Relaxed structures from a DFT study of Y in place of Hf at the 180° domain wall on (010) in polar orthorhombic (Pca21) HfO2

They can include metastable forms and reference structures, such as a clean host or a free molecule. Learned potentials proposed many of the starting structures, and made any amorphous part.

The defect with the wall at one place (Hf55O112Y, charge -1), relaxed in r2SCAN+rVV10:
168
Lattice="5.0433 5.2312 0 -5.0433 5.2312 0 0.0001 0.0002 35.0619" pbc="T T T"
O -1.291 1.371 0.248
O -3.813 6.474 0.248
O 1.23 6.474 0.248
O -1.291 6.602 0.248
Hf 0.013 2.794 1.155
Hf -2.508 5.051 1.155
Hf 2.535 5.051 1.155
Hf 0.013 8.026 1.155
O -3.153 3.28 2.124
O 1.89 3.28 2.124
O -0.631 4.565 2.124
O -0.632 9.796 2.124
O -0.615 1.949 2.896
O -3.137 5.896 2.897
O 1.906 5.896 2.896
O -0.615 7.18 2.896
Hf 0.041 0.175 3.843
Hf 0.041 5.406 3.843
Hf -2.481 7.67 3.843
Hf 2.562 7.67 3.843
O -1.223 3.852 4.794
O -3.744 3.994 4.794
O 1.299 3.994 4.794
O -1.223 9.083 4.794
O 1.301 1.378 5.223
O -1.221 6.468 5.223
O 3.823 6.468 5.223
O 1.301 6.609 5.223
Hf 0.042 2.791 6.165
Hf -2.479 5.055 6.166
Hf 2.564 5.055 6.166
Hf 0.042 8.022 6.166
O -3.133 3.281 7.12
O 1.91 3.281 7.121
O -0.611 4.564 7.121
O -0.611 9.796 7.12
O -0.621 1.95 7.894
O -3.143 5.895 7.894
O 1.901 5.896 7.894
O -0.621 7.182 7.893
Hf 0.025 0.18 8.854
Hf 0.025 5.411 8.854
Hf -2.497 7.667 8.854
Hf 2.547 7.667 8.854
O 1.245 3.861 9.769
O -1.277 3.986 9.77
O 3.767 3.985 9.769
O 1.245 9.092 9.769
O 1.276 1.367 10.225
O -1.245 6.48 10.224
O 3.798 6.48 10.225
O 1.276 6.598 10.224
Hf -0.022 2.795 11.159
Hf -2.544 5.051 11.159
Hf 2.5 5.051 11.159
Hf -0.022 8.027 11.159
O -1.897 3.279 12.102
O 3.147 3.279 12.101
O 0.626 4.567 12.102
O 0.625 9.799 12.102
O 0.623 1.946 12.873
O -1.898 5.902 12.872
O 3.146 5.901 12.872
O 0.624 7.176 12.872
Hf -0.033 0.173 13.847
Hf -0.033 5.405 13.847
Hf -2.555 7.674 13.847
Hf 2.489 7.672 13.847
O 1.224 3.848 14.78
O -1.298 4 14.777
O 3.744 3.999 14.776
O 1.225 9.078 14.774
O -1.283 1.383 15.199
O -3.804 6.464 15.195
O 1.239 6.461 15.196
O -1.283 6.615 15.196
Hf -0.027 2.788 16.174
Hf -2.551 5.059 16.174
Hf 2.494 5.058 16.176
Hf -0.027 8.02 16.174
O -1.872 3.294 17.119
O 3.173 3.293 17.121
O 0.652 4.549 17.129
O 0.642 9.79 17.109
O 0.673 7.152 17.847
O 0.664 1.928 17.855
O -1.851 5.919 17.854
O 3.189 5.91 17.862
Hf -0.005 0.166 18.864
Hf -0.013 5.409 18.863
Hf -2.535 7.676 18.862
Hf 2.52 7.672 18.857
O 1.254 9.078 19.721
O 1.246 3.853 19.792
O -1.275 3.996 19.782
O 3.766 3.992 19.792
O -1.262 1.376 20.219
O -3.779 6.471 20.189
O 1.254 6.483 20.208
O -1.268 6.62 20.201
Hf -0.01 2.796 21.193
Hf -2.524 5.052 21.182
Hf 2.494 5.061 21.19
Hf -0.004 8.036 21.179
O -4.322 4.533 22.018
O 0.625 4.6 22.11
O -1.841 3.303 22.162
O 3.224 3.344 22.183
O 0.727 2.015 22.854
O -1.877 5.92 22.899
O 3.028 5.955 22.883
O 0.6 7.217 22.931
Y -0.034 0.139 23.853
Hf -0.021 5.409 23.87
Hf -2.539 7.676 23.897
Hf 2.485 7.679 23.892
O 1.217 3.875 24.824
O -1.284 4.004 24.842
O 3.705 3.928 24.922
O 1.269 9.023 24.933
O -1.338 1.417 25.306
O 1.215 6.447 25.261
O -3.766 6.544 25.339
O -1.275 6.58 25.265
Hf -0.028 2.787 26.198
Hf -2.556 5.06 26.209
Hf 2.486 5.059 26.209
Hf -0.043 8.003 26.218
O -1.858 3.322 27.233
O 0.653 4.544 27.208
O 0.639 9.784 27.215
O 3.172 3.306 27.25
O -1.886 5.915 27.949
O 0.642 7.162 27.95
O 0.614 1.947 27.967
O 3.148 5.91 27.953
Hf -0.053 0.174 28.894
Hf -0.048 5.401 28.892
Hf -2.578 7.672 28.903
Hf 2.48 7.676 28.893
O 1.219 3.85 29.881
O -1.299 4.003 29.885
O 3.742 4.002 29.888
O 1.222 9.077 29.877
O -1.322 1.387 30.301
O -3.844 6.459 30.305
O 1.2 6.461 30.298
O -1.319 6.614 30.298
Hf -0.052 2.788 31.226
Hf -2.573 5.057 31.225
Hf 2.469 5.06 31.225
Hf -0.051 8.019 31.222
O -1.913 3.287 32.207
O 3.129 3.286 32.207
O 0.609 4.558 32.208
O 0.61 9.787 32.208
O 0.607 1.952 32.978
O -1.913 5.893 32.977
O 3.131 5.893 32.977
O 0.609 7.183 32.976
Hf -0.037 0.179 33.912
Hf -0.037 5.411 33.912
Hf -2.559 7.666 33.912
Hf 2.484 7.665 33.913
O -1.26 3.865 34.854
O -3.782 3.98 34.854
O 1.262 3.981 34.854
O -1.26 9.096 34.854

The defect with the wall at one place (Hf55O112Y, charge -1), relaxed in r2SCAN+rVV10:
168
Lattice="5.0433 5.2312 0 -5.0433 5.2312 0 0.0001 0.0002 35.0619" pbc="T T T"
O -1.215 1.365 0.216
O -3.737 6.479 0.216
O 1.306 6.478 0.216
O -1.215 6.596 0.215
Hf 0.083 2.794 1.15
Hf -2.439 5.05 1.15
Hf 2.605 5.05 1.15
Hf 0.083 8.025 1.15
O -3.086 3.277 2.092
O 1.958 3.278 2.093
O -0.565 4.566 2.093
O -0.564 9.798 2.092
O -0.562 1.944 2.864
O -3.085 5.9 2.863
O 1.959 5.9 2.863
O -0.563 7.175 2.863
Hf 0.094 0.172 3.838
Hf 0.094 5.404 3.838
Hf -2.429 7.67 3.838
Hf 2.615 7.672 3.838
O -1.163 3.846 4.771
O -3.684 3.998 4.767
O 1.358 3.998 4.768
O -1.164 9.076 4.765
O -1.179 1.231 5.186
O -1.179 6.459 5.187
O -3.699 6.613 5.19
O 1.344 6.614 5.187
Hf 0.088 2.787 6.165
Hf -2.434 5.056 6.167
Hf 2.612 5.057 6.165
Hf 0.088 8.019 6.165
O -3.113 3.291 7.112
O 1.932 3.293 7.11
O -0.592 4.547 7.12
O -0.581 9.789 7.1
O -0.604 1.927 7.846
O 1.911 5.918 7.844
O -0.613 7.15 7.838
O -3.129 5.909 7.853
Hf -2.459 7.671 8.849
Hf 0.066 0.164 8.855
Hf 0.074 5.408 8.854
Hf 2.596 7.675 8.853
O -1.194 9.076 9.712
O -1.185 3.852 9.783
O -3.706 3.991 9.782
O 1.336 3.995 9.772
O 1.323 1.374 10.21
O -1.194 6.482 10.199
O 3.839 6.47 10.179
O 1.328 6.618 10.192
Hf 0.072 2.795 11.184
Hf -2.433 5.06 11.181
Hf 2.585 5.051 11.173
Hf 0.066 8.035 11.17
O -0.66 9.764 12.008
O -0.563 4.599 12.101
O -3.162 3.342 12.174
O 1.903 3.302 12.152
O -0.665 2.014 12.846
O 1.939 5.918 12.89
O -2.966 5.953 12.875
O -0.538 7.216 12.922
Y 0.096 0.138 13.843
Hf 0.083 5.408 13.861
Hf -2.424 7.678 13.883
Hf 2.601 7.675 13.888
O -1.157 3.874 14.815
O 1.345 4.003 14.833
O -3.644 3.927 14.913
O -1.208 9.022 14.923
O -1.216 1.311 15.329
O -1.154 6.446 15.251
O -3.644 6.647 15.296
O 1.336 6.579 15.255
Hf 0.088 2.786 16.189
Hf -2.425 5.058 16.199
Hf 2.617 5.059 16.199
Hf 0.104 8.002 16.209
O -3.113 3.306 17.242
O 1.918 3.322 17.224
O -0.594 4.543 17.199
O -0.579 9.782 17.207
O -3.088 5.909 17.944
O 1.946 5.915 17.939
O -0.582 7.161 17.941
O -0.554 1.946 17.958
Hf 0.114 0.173 18.885
Hf 0.109 5.4 18.883
Hf -2.42 7.675 18.884
Hf 2.638 7.671 18.894
O -1.158 3.849 19.872
O -3.681 4.002 19.88
O 1.36 4.002 19.876
O -1.161 9.076 19.868
O -1.138 1.227 20.297
O -1.139 6.46 20.289
O -3.661 6.618 20.292
O 1.38 6.614 20.289
Hf 0.113 2.787 21.217
Hf -2.408 5.059 21.216
Hf 2.634 5.056 21.216
Hf 0.111 8.018 21.213
O -3.067 3.285 22.198
O 1.975 3.286 22.198
O -0.547 4.557 22.199
O -0.548 9.787 22.199
O -0.546 1.952 22.969
O -3.069 5.892 22.969
O 1.975 5.892 22.968
O -0.547 7.182 22.967
Hf 0.098 0.178 23.903
Hf 0.099 5.41 23.904
Hf -2.423 7.665 23.904
Hf 2.62 7.665 23.903
O -3.722 3.864 24.845
O 1.322 3.864 24.845
O -1.2 3.98 24.846
O -1.2 9.211 24.846
O -1.169 1.242 25.301
O -1.169 6.474 25.301
O -3.691 6.601 25.301
O 1.353 6.601 25.301
Hf 0.048 2.794 26.208
Hf -2.474 5.05 26.208
Hf 2.57 5.05 26.208
Hf 0.048 8.025 26.208
O -1.829 3.28 27.177
O -4.35 4.564 27.177
O 0.693 4.564 27.177
O -1.829 8.511 27.177
O 0.676 1.948 27.95
O -1.845 5.895 27.95
O 3.198 5.895 27.95
O 0.677 7.179 27.95
Hf 0.021 0.174 28.896
Hf 0.021 5.405 28.896
Hf -2.501 7.67 28.896
Hf 2.543 7.67 28.896
O 1.284 3.851 29.847
O -1.237 3.993 29.847
O 3.806 3.993 29.847
O 1.284 9.082 29.847
O -1.24 1.377 30.276
O -3.761 6.467 30.276
O 1.282 6.467 30.276
O -1.24 6.608 30.276
Hf 0.019 2.79 31.219
Hf -2.503 5.054 31.219
Hf 2.541 5.054 31.219
Hf 0.019 8.021 31.219
O -1.849 3.28 32.173
O -4.371 4.564 32.173
O 0.673 4.564 32.173
O -1.849 8.512 32.173
O 0.682 1.949 32.947
O -1.839 5.894 32.947
O 3.204 5.894 32.947
O 0.682 7.181 32.947
Hf 0.036 0.178 33.907
Hf 0.036 5.41 33.907
Hf -2.485 7.665 33.907
Hf 2.558 7.665 33.907
O -1.184 3.86 34.822
O -3.706 3.984 34.822
O 1.338 3.984 34.822
O -1.184 9.091 34.822

The defect with the wall at one place (Hf55O112Y, charge -1), relaxed in r2SCAN+rVV10:
168
Lattice="5.0433 5.2312 0 -5.0433 5.2312 0 0.0001 0.0002 35.0619" pbc="T T T"
O -1.28 1.367 0.234
O -3.801 6.475 0.234
O 1.242 6.475 0.234
O -1.28 6.599 0.234
Hf 0.023 2.794 1.154
Hf -2.499 5.048 1.154
Hf 2.545 5.048 1.154
Hf 0.023 8.025 1.154
O -3.142 3.277 2.109
O 1.901 3.277 2.109
O -0.62 4.566 2.109
O -0.62 9.797 2.109
O -0.61 1.945 2.882
O -3.132 5.897 2.882
O 1.912 5.897 2.882
O -0.61 7.176 2.882
Hf 0.046 0.173 3.842
Hf 0.046 5.404 3.842
Hf -2.475 7.669 3.842
Hf 2.568 7.67 3.842
O -1.212 3.85 4.779
O -3.734 3.993 4.779
O 1.309 3.993 4.779
O -1.212 9.081 4.779
O 1.304 1.376 5.209
O -1.218 6.467 5.209
O 3.825 6.467 5.209
O 1.304 6.607 5.208
Hf 0.049 2.79 6.165
Hf -2.472 5.053 6.165
Hf 2.571 5.053 6.165
Hf 0.05 8.021 6.165
O -3.124 3.277 7.105
O 1.918 3.278 7.106
O -0.603 4.565 7.106
O -0.603 9.797 7.105
O -0.619 1.947 7.88
O -3.141 5.896 7.879
O 1.902 5.896 7.878
O -0.62 7.178 7.878
Hf 0.028 0.177 8.853
Hf 0.028 5.409 8.853
Hf -2.493 7.667 8.853
Hf 2.55 7.665 8.853
O 1.246 3.859 9.757
O -1.275 3.986 9.754
O 3.767 3.986 9.753
O 1.247 9.088 9.752
O 1.278 1.365 10.21
O -1.244 6.48 10.21
O 3.799 6.48 10.213
O 1.278 6.593 10.21
Hf -0.018 2.795 11.158
Hf -2.542 5.05 11.157
Hf 2.504 5.048 11.16
Hf -0.018 8.026 11.158
O -1.895 3.274 12.082
O 3.149 3.272 12.084
O 0.629 4.566 12.092
O 0.619 9.807 12.074
O 0.63 1.944 12.861
O -1.884 5.9 12.86
O 3.156 5.892 12.868
O 0.639 7.167 12.854
Hf -0.012 0.168 13.85
Hf -0.02 5.411 13.848
Hf -2.541 7.672 13.848
Hf 2.513 7.668 13.843
O 1.254 9.085 14.699
O 1.244 3.86 14.77
O -1.277 3.987 14.76
O 3.765 3.983 14.769
O -1.265 1.369 15.207
O -3.781 6.475 15.177
O 1.252 6.487 15.196
O -1.27 6.613 15.189
Hf -0.011 2.795 16.175
Hf -2.526 5.049 16.164
Hf 2.492 5.059 16.172
Hf -0.007 8.035 16.16
O -4.328 4.535 16.996
O -1.847 3.299 17.141
O 0.619 4.601 17.09
O 3.217 3.34 17.161
O 0.72 2.017 17.84
O -1.883 5.916 17.884
O 3.021 5.948 17.87
O 0.594 7.218 17.916
Y -0.034 0.138 18.835
Hf -0.022 5.408 18.852
Hf -2.541 7.675 18.879
Hf 2.485 7.677 18.875
O 1.218 3.875 19.806
O -1.283 4.002 19.824
O 3.706 3.926 19.904
O 1.27 9.022 19.915
O 1.216 6.446 20.243
O -1.273 6.578 20.247
O -1.337 1.414 20.288
O -3.765 6.543 20.321
Hf -0.026 2.785 21.181
Hf -2.555 5.059 21.191
Hf 2.487 5.058 21.19
Hf -0.042 8.001 21.201
O -1.853 3.323 22.217
O 3.177 3.306 22.235
O 0.659 4.541 22.192
O 0.644 9.781 22.2
O 0.616 1.945 22.948
O -1.883 5.915 22.929
O 3.151 5.909 22.934
O 0.645 7.16 22.931
Hf -0.053 0.172 23.876
Hf -0.048 5.399 23.874
Hf -2.577 7.671 23.885
Hf 2.481 7.675 23.875
O 1.22 3.844 24.87
O -1.298 4.006 24.874
O 3.743 4.006 24.878
O 1.223 9.071 24.866
O -1.321 1.393 25.28
O -3.844 6.45 25.285
O 1.201 6.452 25.277
O -1.318 6.62 25.277
Hf -0.047 2.783 26.211
Hf -2.569 5.059 26.211
Hf 2.474 5.062 26.212
Hf -0.046 8.014 26.208
O -1.883 3.302 27.215
O 3.16 3.302 27.214
O 0.639 4.538 27.215
O 0.64 9.768 27.214
O 0.628 1.932 27.942
O -1.893 5.91 27.941
O 3.151 5.91 27.942
O 0.63 7.162 27.94
Hf -0.051 0.17 28.897
Hf -0.051 5.402 28.897
Hf -2.573 7.672 28.896
Hf 2.47 7.672 28.898
O 1.216 3.844 29.87
O -1.306 3.998 29.869
O 3.737 3.998 29.869
O 1.216 9.074 29.87
O -1.317 1.383 30.288
O -3.839 6.459 30.288
O 1.204 6.459 30.287
O -1.318 6.614 30.287
Hf -0.051 2.787 31.225
Hf -2.573 5.056 31.225
Hf 2.47 5.055 31.225
Hf -0.052 8.018 31.225
O -1.913 3.284 32.194
O 3.13 3.284 32.194
O 0.609 4.558 32.194
O 0.609 9.789 32.194
O 0.617 1.949 32.963
O -1.905 5.893 32.963
O 3.138 5.893 32.963
O 0.617 7.18 32.963
Hf -0.029 0.178 33.913
Hf -0.029 5.409 33.913
Hf -2.55 7.664 33.912
Hf 2.493 7.664 33.912
O -1.249 3.861 34.84
O -3.771 3.981 34.84
O 1.272 3.981 34.84
O -1.249 9.092 34.84

The defect with the wall at one place (Hf55O112Y, charge -1), relaxed in r2SCAN+rVV10:
168
Lattice="5.0433 5.2312 0 -5.0433 5.2312 0 0.0001 0.0002 35.0619" pbc="T T T"
O -1.276 1.367 0.234
O -3.797 6.475 0.234
O 1.246 6.475 0.234
O -1.276 6.598 0.234
Hf 0.028 2.793 1.155
Hf -2.494 5.049 1.155
Hf 2.549 5.049 1.155
Hf 0.028 8.025 1.155
O -3.139 3.278 2.112
O 1.904 3.278 2.112
O -0.617 4.564 2.111
O -0.617 9.795 2.112
O -0.605 1.944 2.881
O -3.126 5.898 2.881
O 1.917 5.898 2.881
O -0.605 7.175 2.881
Hf 0.056 0.171 3.842
Hf 0.056 5.403 3.842
Hf -2.466 7.671 3.842
Hf 2.577 7.671 3.842
O -1.202 3.845 4.786
O -3.723 3.997 4.787
O 1.32 3.997 4.786
O -1.202 9.076 4.787
O 1.313 1.382 5.205
O -1.208 6.46 5.206
O 3.835 6.46 5.206
O 1.313 6.613 5.205
Hf 0.057 2.786 6.169
Hf -2.465 5.056 6.169
Hf 2.578 5.056 6.169
Hf 0.057 8.017 6.17
O -3.14 3.293 7.13
O 1.902 3.294 7.131
O -0.619 4.549 7.129
O -0.62 9.779 7.131
O -0.627 1.927 7.862
O -3.148 5.916 7.861
O 1.897 5.916 7.862
O -0.625 7.158 7.862
Hf 0.056 0.17 8.856
Hf 0.057 5.399 8.856
Hf -2.465 7.674 8.857
Hf 2.578 7.674 8.857
O -1.193 3.842 9.785
O -3.718 4 9.782
O 1.328 4 9.788
O -1.195 9.073 9.789
O 1.313 1.38 10.205
O -1.207 6.463 10.206
O 3.835 6.463 10.208
O 1.313 6.607 10.206
Hf 0.063 2.789 11.184
Hf -2.457 5.051 11.181
Hf 2.587 5.051 11.184
Hf 0.067 8.02 11.182
O -3.098 3.264 12.091
O 1.927 3.278 12.113
O -0.591 4.565 12.116
O -0.59 9.794 12.117
O -0.609 1.939 12.886
O -3.134 5.9 12.875
O 1.906 5.894 12.888
O -0.613 7.171 12.88
Hf 0.041 0.172 13.88
Hf 0.032 5.411 13.873
Hf -2.487 7.667 13.867
Hf 2.563 7.662 13.86
O 1.266 9.081 14.695
O 1.257 3.864 14.769
O -1.266 3.981 14.761
O 3.775 3.976 14.767
O 1.287 1.372 15.206
O -1.243 6.486 15.218
O 3.804 6.478 15.238
O 1.282 6.605 15.225
Hf -0.011 2.799 16.178
Hf -2.525 5.037 16.169
Hf 2.49 5.053 16.177
Hf -0.009 8.04 16.161
O -4.365 4.561 16.967
O -1.88 3.282 17.126
O 3.184 3.322 17.145
O 0.587 4.618 17.073
O 0.683 2.039 17.869
O -1.919 5.9 17.905
O 2.984 5.929 17.894
O 0.562 7.237 17.934
Y -0.042 0.14 18.836
Hf -0.032 5.413 18.855
Hf -2.554 7.674 18.883
Hf 2.475 7.672 18.881
O 1.212 3.884 19.806
O -1.288 3.997 19.82
O 3.699 3.922 19.9
O 1.264 9.027 19.913
O 1.209 6.451 20.248
O -1.342 1.411 20.293
O -3.771 6.546 20.327
O -1.28 6.575 20.252
Hf -0.032 2.787 21.181
Hf -2.56 5.059 21.19
Hf 2.482 5.058 21.19
Hf -0.048 8.003 21.201
O -1.862 3.323 22.214
O 3.169 3.306 22.232
O 0.651 4.544 22.191
O 0.635 9.783 22.197
O 0.609 1.948 22.95
O -1.89 5.915 22.931
O 3.143 5.909 22.936
O 0.638 7.163 22.932
Hf -0.057 0.173 23.876
Hf -0.052 5.401 23.875
Hf -2.582 7.672 23.885
Hf 2.477 7.676 23.875
O 1.217 3.845 24.869
O -1.301 4.006 24.873
O 3.74 4.006 24.876
O 1.219 9.073 24.865
O -1.324 1.394 25.28
O -3.846 6.451 25.284
O 1.198 6.453 25.277
O -1.321 6.621 25.277
Hf -0.049 2.784 26.211
Hf -2.571 5.06 26.211
Hf 2.472 5.063 26.211
Hf -0.048 8.015 26.208
O -1.884 3.304 27.214
O 3.159 3.303 27.213
O 0.638 4.539 27.215
O 0.639 9.769 27.214
O 0.628 1.933 27.942
O -1.893 5.911 27.94
O 3.151 5.911 27.941
O 0.629 7.163 27.939
Hf -0.05 0.171 28.897
Hf -0.051 5.403 28.897
Hf -2.572 7.673 28.896
Hf 2.471 7.673 28.897
O 1.217 3.844 29.869
O -1.305 3.999 29.869
O 3.739 3.999 29.869
O 1.217 9.075 29.869
O -1.316 1.383 30.287
O -3.838 6.459 30.287
O 1.205 6.46 30.287
O -1.316 6.615 30.287
Hf -0.05 2.787 31.225
Hf -2.571 5.056 31.225
Hf 2.472 5.056 31.225
Hf -0.05 8.018 31.225
O -1.91 3.285 32.194
O 3.133 3.285 32.194
O 0.611 4.559 32.194
O 0.611 9.79 32.194
O 0.62 1.95 32.963
O -1.901 5.894 32.963
O 3.142 5.893 32.963
O 0.62 7.181 32.963
Hf -0.025 0.178 33.913
Hf -0.025 5.409 33.913
Hf -2.547 7.664 33.912
Hf 2.497 7.664 33.912
O -1.244 3.861 34.841
O -3.766 3.982 34.841
O 1.277 3.982 34.841
O -1.244 9.092 34.841

The defect with the wall at one place (Hf55O112Y, charge -1), relaxed in r2SCAN+rVV10:
168
Lattice="5.0433 5.2312 0 -5.0433 5.2312 0 0.0001 0.0002 35.0619" pbc="T T T"
O -1.223 1.368 0.23
O -3.745 6.476 0.23
O 1.299 6.476 0.23
O -1.223 6.599 0.23
Hf 0.079 2.794 1.15
Hf -2.443 5.05 1.151
Hf 2.6 5.05 1.15
Hf 0.079 8.025 1.15
O -3.088 3.279 2.107
O 1.955 3.279 2.107
O -0.567 4.565 2.107
O -0.567 9.796 2.107
O -0.557 1.946 2.877
O -3.078 5.899 2.877
O 1.965 5.899 2.877
O -0.557 7.177 2.877
Hf 0.102 0.173 3.838
Hf 0.102 5.404 3.838
Hf -2.42 7.672 3.838
Hf 2.623 7.672 3.838
O -1.157 3.846 4.782
O -3.679 3.998 4.781
O 1.364 3.998 4.782
O -1.157 9.078 4.782
O -1.164 1.23 5.201
O -1.164 6.461 5.201
O -3.686 6.615 5.201
O 1.357 6.615 5.201
Hf 0.1 2.787 6.165
Hf -2.422 5.058 6.165
Hf 2.621 5.058 6.165
Hf 0.1 8.018 6.165
O -3.102 3.296 7.126
O 1.942 3.297 7.127
O -0.581 4.548 7.128
O -0.58 9.78 7.127
O -0.587 1.928 7.856
O -3.11 5.917 7.856
O 1.934 5.918 7.856
O -0.588 7.159 7.856
Hf 0.095 0.169 8.851
Hf 0.096 5.401 8.851
Hf -2.427 7.675 8.851
Hf 2.617 7.676 8.851
O -1.157 3.84 9.79
O -3.677 4.005 9.786
O 1.365 4.006 9.787
O -1.157 9.07 9.785
O -1.172 1.228 10.197
O -1.172 6.456 10.197
O -3.693 6.617 10.201
O 1.35 6.619 10.198
Hf 0.097 2.787 11.181
Hf -2.425 5.057 11.183
Hf 2.621 5.059 11.181
Hf 0.096 8.019 11.181
O -3.103 3.291 12.128
O 1.942 3.292 12.125
O -0.583 4.548 12.136
O -0.572 9.79 12.116
O -0.594 1.927 12.861
O -3.12 5.91 12.868
O 1.92 5.919 12.86
O -0.604 7.15 12.853
Hf 0.076 0.165 13.872
Hf 0.083 5.409 13.869
Hf -2.45 7.67 13.864
Hf 2.606 7.676 13.868
O -1.184 9.079 14.722
O -1.175 3.855 14.796
O -3.694 3.988 14.794
O 1.346 3.993 14.781
O -1.191 1.246 15.197
O -1.182 6.486 15.216
O -3.707 6.6 15.228
O 1.341 6.614 15.21
Hf 0.089 2.798 16.197
Hf 2.602 5.047 16.181
Hf -2.417 5.058 16.194
Hf 0.081 8.038 16.184
O -0.622 9.783 17.002
O 1.945 3.286 17.14
O -0.53 4.61 17.099
O -3.131 3.332 17.177
O -0.629 2.032 17.878
O -2.929 5.942 17.907
O 1.959 5.9 17.911
O -0.511 7.232 17.951
Y 0.121 0.138 18.853
Hf 0.076 5.416 18.875
Hf 2.606 7.646 18.896
Hf -2.42 7.685 18.898
O 1.302 3.881 19.803
O -1.199 3.989 19.816
O 1.373 9.017 19.921
O -1.237 9.152 19.89
O -1.219 1.302 20.332
O -1.166 6.469 20.278
O 1.322 6.547 20.27
O -3.645 6.642 20.325
Hf 0.048 2.79 21.18
Hf -2.472 5.048 21.194
Hf 2.571 5.052 21.193
Hf 0.045 8.004 21.201
O -1.799 3.308 22.205
O -4.347 4.565 22.182
O 0.711 4.556 22.178
O -1.81 8.526 22.217
O -1.833 5.902 22.948
O 0.671 1.952 22.955
O 3.194 5.894 22.958
O 0.693 7.174 22.95
Hf 0.013 0.174 23.876
Hf 0.02 5.401 23.876
Hf -2.509 7.669 23.884
Hf 2.547 7.672 23.879
O 1.288 3.848 24.864
O -1.23 4 24.869
O 3.811 3.999 24.872
O 1.29 9.077 24.86
O -1.251 1.389 25.284
O -3.775 6.455 25.284
O 1.27 6.457 25.282
O -1.249 6.617 25.281
Hf 0.021 2.785 26.208
Hf -2.501 5.059 26.207
Hf 2.542 5.06 26.208
Hf 0.022 8.015 26.205
O -1.819 3.301 27.21
O -4.34 4.54 27.209
O 0.703 4.541 27.21
O -1.82 8.532 27.21
O 0.69 1.933 27.941
O -1.831 5.909 27.94
O 3.213 5.909 27.941
O 0.69 7.165 27.94
Hf 0.013 0.17 28.893
Hf 0.012 5.402 28.894
Hf -2.509 7.672 28.894
Hf 2.534 7.672 28.894
O 1.279 3.845 29.866
O -1.243 3.998 29.865
O 3.8 3.998 29.865
O 1.279 9.076 29.866
O -1.254 1.382 30.285
O -3.776 6.46 30.285
O 1.267 6.461 30.285
O -1.255 6.613 30.285
Hf 0.01 2.787 31.221
Hf -2.511 5.056 31.22
Hf 2.532 5.055 31.22
Hf 0.01 8.019 31.221
O -1.853 3.284 32.19
O -4.375 4.559 32.19
O 0.668 4.56 32.19
O -1.853 8.515 32.19
O 0.674 1.95 32.96
O -1.847 5.893 32.96
O 3.196 5.893 32.96
O 0.674 7.181 32.96
Hf 0.029 0.178 33.908
Hf 0.029 5.41 33.908
Hf -2.493 7.665 33.908
Hf 2.55 7.665 33.908
O -1.192 3.862 34.837
O -3.714 3.982 34.837
O 1.329 3.982 34.837
O -1.192 9.093 34.837
